Relaxed point defects in B4C (Cm)

Each is one defect in a periodic cell, named by the atoms that it adds and removes. Nearby atoms may have rearranged, and its site needn't be the most stable one. Unless it was free, the lattice is the bulk crystal's, which may come from another functional.

One interstitial Au atom (AuB252C63, charge +1), relaxed in r2SCAN:
316
Lattice="1.4597 0 13.2627 -10.6987 -8.3913 -4.4219 10.6987 -8.3913 4.4219" pbc="T T T"
B -8.273 -9.076 -3.141
B -8.356 -7.376 -3.055
B -5.315 -9.733 -2.15
B -5.377 -7.01 -2.147
B -4.466 -11.189 -1.639
B -8.91 -8.332 -1.628
B -4.504 -5.591 -1.631
B -6.212 -11.187 -1.479
B -6.297 -5.586 -1.517
C -5.219 -8.376 -1.308
B -6.578 -8.388 -0.863
B -2.232 -5.6 -0.856
B -2.199 -11.188 -0.844
C -7.927 -8.392 -0.36
C -3.537 -11.189 -0.336
C -3.563 -5.594 -0.335
B -0.033 -16.752 -0.009
C -2.643 -13.983 -0.023
B -4.367 -8.385 0.011
C -2.643 -8.394 -0.023
B -0.033 -5.625 -0.01
C -2.654 -2.797 -0.022
B 0.837 -15.305 0.522
B 0.87 -12.617 0.521
B -3.503 -12.548 0.527
B -3.503 -9.829 0.527
B 0.87 -9.76 0.521
B -7.881 -9.747 0.531
B 0.836 -7.073 0.522
B -7.876 -7.031 0.517
B -3.508 -6.952 0.531
B -3.517 -4.234 0.525
B 0.82 -4.196 0.502
B 0.821 -1.398 0.502
B -2.011 -14.876 1.345
B -1.998 -13.082 1.347
B 2.381 -12.087 1.342
B 2.38 -10.291 1.342
B -1.998 -9.295 1.347
B -2.011 -7.501 1.345
B -6.371 -6.497 1.341
B 2.43 -4.917 1.275
B -2.016 -3.698 1.349
B -2.015 -1.896 1.349
B -0.598 -15.842 1.428
B -0.574 -12.096 1.431
B -6.37 -10.285 1.361
B -0.575 -10.281 1.431
B -4.947 -9.301 1.437
B -4.951 -7.484 1.437
B 2.342 -6.613 1.369
B -0.598 -6.535 1.427
B -0.606 -4.706 1.429
B -0.605 -0.888 1.429
Au 2.497 -2.806 1.833
B 0.902 -15.313 2.281
B -3.435 -12.56 2.275
B 0.942 -12.602 2.27
B 5.324 -12.557 2.273
B -7.807 -9.761 2.286
B -3.434 -9.817 2.276
B 0.941 -9.775 2.27
B 5.324 -9.82 2.273
B 0.9 -7.064 2.281
B -7.808 -7.018 2.269
B -3.438 -6.971 2.279
B 5.321 -6.975 2.275
B 5.383 -4.252 2.272
B -3.452 -4.222 2.273
B 0.837 -4.248 2.316
B 0.843 -1.345 2.315
B -2.563 -13.983 2.793
B 1.819 -11.189 2.788
B -2.563 -8.394 2.793
B 6.195 -8.395 2.791
B 1.788 -5.654 2.793
B -2.598 -2.797 2.791
B 0.021 -11.189 2.895
B -4.357 -8.395 2.906
B 4.402 -8.401 2.905
B -0.014 -5.641 2.916
C 1.06 -13.957 3.112
C -3.305 -11.188 3.102
C 5.45 -11.188 3.1
C -7.679 -8.388 3.104
C 1.06 -8.42 3.112
C -3.31 -5.595 3.102
C 5.479 -5.609 3.114
C 0.951 -2.794 3.241
B -0.28 -13.962 3.59
B -4.645 -11.188 3.584
B 4.105 -11.188 3.573
B -9.023 -8.385 3.577
B -0.28 -8.415 3.59
B 8.467 -8.385 3.566
B -4.654 -5.594 3.574
B 4.121 -5.596 3.559
B -0.392 -2.799 3.642
C -1.619 -13.987 4.084
C -5.983 -11.189 4.094
C 2.767 -11.189 4.079
C -1.62 -8.39 4.084
C 7.136 -8.392 4.086
C -5.991 -5.594 4.08
C 2.771 -5.593 4.061
C -1.716 -2.798 4.115
B 1.945 -13.983 4.42
C 3.677 -13.985 4.393
B -2.431 -11.189 4.419
C -0.697 -11.189 4.384
B 6.312 -11.189 4.421
B -6.809 -8.39 4.423
C -5.079 -8.391 4.397
B 1.945 -8.394 4.42
C 3.677 -8.392 4.393
B -2.448 -5.6 4.428
C -0.718 -5.605 4.403
B 6.332 -5.601 4.433
C 3.708 -2.796 4.433
B 1.916 -2.796 4.501
B -1.557 -12.623 4.939
B 2.817 -12.549 4.943
B -1.557 -9.754 4.939
B 2.817 -9.828 4.943
B 7.182 -9.752 4.947
B -5.938 -6.953 4.944
B -1.569 -7.035 4.949
B 2.822 -6.955 4.939
B -5.935 -9.826 4.95
B 7.191 -7.034 4.953
B -1.587 -4.166 4.96
B 2.817 -4.238 4.953
B -0.039 -12.088 5.747
B -0.039 -10.288 5.748
B -0.053 -15.883 5.762
B 1.375 -14.898 5.849
B 1.377 -13.078 5.85
B 4.323 -13.087 5.76
B 5.737 -12.098 5.85
B 5.736 -10.28 5.85
B -4.425 -9.291 5.767
B 1.378 -9.299 5.85
B 4.324 -9.289 5.76
B -4.431 -7.492 5.764
B 1.374 -7.48 5.849
B 4.327 -7.489 5.763
B -0.053 -6.493 5.762
B -0.06 -4.691 5.77
B 4.329 -3.7 5.783
B -0.06 -0.903 5.77
B -2.995 -12.098 5.854
B -2.996 -10.279 5.854
B -7.381 -9.3 5.858
B -7.38 -7.48 5.853
B -3.01 -6.51 5.861
B 5.748 -6.502 5.859
B -3.017 -4.695 5.867
B 5.751 -4.685 5.858
B 1.371 -3.712 5.888
B 1.371 -1.882 5.888
B -1.466 -12.61 6.681
B 2.892 -12.563 6.691
B -5.863 -9.81 6.7
B -1.466 -9.767 6.681
B 2.892 -9.813 6.691
B 7.247 -9.764 6.695
B -5.864 -6.963 6.693
B -1.482 -7.017 6.693
B 2.891 -6.967 6.691
B 7.261 -7.015 6.7
B -1.495 -4.174 6.701
B 2.892 -4.223 6.707
B 3.764 -13.986 7.208
B -0.587 -11.188 7.193
B -4.987 -8.385 7.21
B 3.764 -8.391 7.208
B -0.614 -5.594 7.214
B 3.766 -2.797 7.229
B 1.972 -13.987 7.321
B -2.367 -11.188 7.305
B 6.32 -11.189 7.32
B -6.791 -8.376 7.321
B 1.972 -8.391 7.321
B 10.685 -8.345 7.338
B -2.412 -5.599 7.332
B 6.341 -5.591 7.328
B 1.974 -2.797 7.347
C -1.32 -13.979 7.505
C -5.713 -11.188 7.533
C 3.027 -11.188 7.514
C -1.321 -8.397 7.505
C 7.389 -8.39 7.524
C -5.736 -5.591 7.521
C 3.02 -5.597 7.525
C -1.359 -2.797 7.522
B -2.667 -8.35 7.949
B 1.686 -11.188 7.989
B 6.045 -8.391 7.996
B 1.676 -5.6 7.998
C 0.348 -11.189 8.493
C -3.999 -8.356 8.465
C 4.708 -8.392 8.502
C 0.336 -5.594 8.501
B -0.472 -13.984 8.834
C 1.256 -13.988 8.813
B -4.783 -11.189 8.818
C -3.062 -11.188 8.784
B 3.888 -11.189 8.84
C 5.617 -11.188 8.818
C -7.541 -8.352 8.8
B -0.472 -8.393 8.834
C 1.256 -8.389 8.813
B 8.251 -8.386 8.85
C 9.981 -8.381 8.825
B -4.863 -5.586 8.84
C -3.131 -5.591 8.82
B 3.89 -5.596 8.844
C 5.62 -5.595 8.819
B -0.489 -2.797 8.841
C 1.246 -2.797 8.826
B -3.875 -12.643 9.303
B -3.879 -9.734 9.304
B 0.39 -15.422 9.362
B 4.759 -12.625 9.366
B 0.401 -12.549 9.356
B 0.401 -9.828 9.356
B 4.759 -9.752 9.366
B 9.112 -9.821 9.382
B -3.99 -7.022 9.364
B 0.39 -6.956 9.362
B 4.76 -7.033 9.365
B 9.129 -6.951 9.371
B -3.987 -4.153 9.365
B 0.382 -4.235 9.365
B 4.764 -4.16 9.372
B 0.382 -1.36 9.365
B 1.899 -14.886 10.183
B 1.903 -13.087 10.179
B -2.421 -12.082 10.176
B 6.267 -12.09 10.189
B -2.421 -10.295 10.175
B 6.267 -10.287 10.189
B -5.272 -9.932 10.162
B 1.903 -9.29 10.179
B 1.898 -7.491 10.183
B -2.481 -6.493 10.184
B 6.267 -6.493 10.185
B -2.482 -4.691 10.186
B 6.273 -4.694 10.189
B 1.89 -3.699 10.188
B 1.89 -1.895 10.188
B -1.055 -14.89 10.267
B -1.031 -13.076 10.266
B 3.319 -12.097 10.273
B 3.318 -10.28 10.273
B -1.031 -9.301 10.265
B 7.682 -9.291 10.289
B -1.056 -7.487 10.267
B 7.688 -7.476 10.282
B -5.436 -6.472 10.277
B 3.319 -6.506 10.274
B 3.317 -4.686 10.279
B -1.062 -3.706 10.272
B -1.062 -1.889 10.272
B 0.456 -15.402 11.108
B 0.47 -12.561 11.106
B 4.831 -12.609 11.115
B 0.469 -9.816 11.106
B 4.831 -9.768 11.115
B 9.203 -9.811 11.123
B 0.456 -6.975 11.108
B 4.835 -7.023 11.115
B 9.216 -6.969 11.115
B 0.45 -4.222 11.113
B 4.835 -4.175 11.122
B 0.449 -1.372 11.113
B 1.334 -13.979 11.623
B 5.707 -11.189 11.634
B 1.334 -8.398 11.623
B 10.084 -8.391 11.636
B 5.711 -5.601 11.632
B 1.314 -2.797 11.623
B -0.46 -13.982 11.741
B 3.91 -11.189 11.745
B -0.46 -8.396 11.741
B 3.907 -5.611 11.741
B -0.475 -2.797 11.745
B 8.286 -8.388 11.754
C 0.598 -11.188 11.931
C 4.963 -8.394 11.943
C 0.571 -5.603 11.932
B 3.617 -13.97 12.411
B 7.996 -11.188 12.417
B 3.617 -8.407 12.411
B 8.033 -5.637 12.37
B 3.614 -2.797 12.35
C 2.275 -13.967 12.912
C 6.659 -11.189 12.921
C 2.275 -8.41 12.912
C 11.035 -8.392 12.923
C 6.701 -5.632 12.886
C 2.271 -2.797 12.901
C 3.19 -11.189 13.236
C 7.567 -8.395 13.242
C 3.156 -5.634 13.22
B 1.456 -11.189 13.259
B 5.835 -8.401 13.262
B 6.711 -9.834 13.787
B 6.709 -6.964 13.786
B 8.217 -9.295 14.607
B 8.218 -7.493 14.607
B 5.428 -4.06 14.576
B 5.269 -13.063 14.695
B 5.27 -9.315 14.695
B 5.263 -7.515 14.7
C 11.27 -8.382 16.354
